Relaxed crystal structures

Mg3ZnO4 (Cm), relaxed in r2SCAN:
{"group": "Cm", "cell": {"a": 11.656, "b": 3.274, "c": 5.655, "beta": 119}, "sites": [["Mg", "2a", 0, 0, 0], ["Mg", "2a", 0.2488, 0, 0.915], ["Mg", "2a", 0.498, 0, 0.5028], ["Zn", "2a", 0.7461, 0, 0.4172], ["O", "2a", 0.0554, 0, 0.723], ["O", "2a", 0.3032, 0, 0.3046], ["O", "2a", 0.5503, 0, 0.2197], ["O", "2a", 0.8053, 0, 0.8086]]}

Ca3CdO4 (Imm2), relaxed in r2SCAN:
{"group": "Imm2", "cell": {"a": 3.963, "b": 9.501, "c": 6.821}, "sites": [["Ca", "2a", 0, 0, 0], ["Ca", "4d", 0, 0.2474, 0.3381], ["Cd", "2b", 0, 0.5, 0.0073], ["O", "2a", 0, 0, 0.3387], ["O", "2b", 0, 0.5, 0.3366], ["O", "4d", 0, 0.2468, 0.0036]]}

Mg3CdO4 (Cm), relaxed in r2SCAN:
{"group": "Cm", "cell": {"a": 12.138, "b": 3.339, "c": 5.82, "beta": 119.06}, "sites": [["Mg", "2a", 0, 0, 0], ["Mg", "2a", 0.2569, 0, 0.9276], ["Mg", "2a", 0.5122, 0, 0.5144], ["Cd", "2a", 0.7539, 0, 0.4195], ["O", "2a", 0.0662, 0, 0.7395], ["O", "2a", 0.3283, 0, 0.3068], ["O", "2a", 0.5481, 0, 0.2129], ["O", "2a", 0.8128, 0, 0.8353]]}

Ca3ZnO4 (Cm), relaxed in r2SCAN:
{"group": "Cm", "cell": {"a": 11.776, "b": 3.771, "c": 6.692, "beta": 124.79}, "sites": [["Ca", "2a", 0, 0, 0], ["Ca", "2a", 0.2502, 0, 0.9161], ["Ca", "2a", 0.485, 0, 0.5026], ["Zn", "2a", 0.7177, 0, 0.4073], ["O", "2a", 0.0209, 0, 0.6967], ["O", "2a", 0.2435, 0, 0.2814], ["O", "2a", 0.4981, 0, 0.1784], ["O", "2a", 0.752, 0, 0.7305]]}

Ca3ZnO4 (P63mc), relaxed in r2SCAN:
{"group": "P6_3mc", "cell": {"a": 7.65, "c": 4.782}, "sites": [["Ca", "6c", 0.828, 0.172, 0], ["Zn", "2b", "1/3", "2/3", 0.029], ["O", "6c", 0.1783, 0.8217, 0.9921], ["O", "2b", "1/3", "2/3", 0.4596]]}

Mg3HgO4 (Cm), relaxed in r2SCAN:
{"group": "Cm", "cell": {"a": 12.406, "b": 3.335, "c": 5.8, "beta": 118.87}, "sites": [["Mg", "2a", 0, 0, 0], ["Mg", "2a", 0.2609, 0, 0.9361], ["Mg", "2a", 0.518, 0, 0.5281], ["Hg", "2a", 0.7483, 0, 0.4129], ["O", "2a", 0.074, 0, 0.754], ["O", "2a", 0.3395, 0, 0.3192], ["O", "2a", 0.5451, 0, 0.2137], ["O", "2a", 0.8181, 0, 0.8492]]}

CaMg3O4 (Imm2), relaxed in r2SCAN:
{"group": "Imm2", "cell": {"a": 3.601, "b": 8.708, "c": 6.313}, "sites": [["Ca", "2a", 0, 0, 0], ["Mg", "2b", 0, 0.5, 0.0032], ["Mg", "4d", 0, 0.2459, 0.333], ["O", "2a", 0, 0, 0.3522], ["O", "2b", 0, 0.5, 0.3131], ["O", "4d", 0, 0.2596, 0.9998]]}

Sr3CaO4 (Imm2), relaxed in r2SCAN:
{"group": "Imm2", "cell": {"a": 4.204, "b": 10.111, "c": 7.275}, "sites": [["Ca", "2a", 0, 0, 0], ["Sr", "2b", 0, 0.5, -0.0067], ["Sr", "4d", 0, 0.2529, 0.3301], ["O", "2a", 0, 0, 0.3195], ["O", "2b", 0, 0.5, 0.3402], ["O", "4d", 0, 0.2439, -0.0036]]}
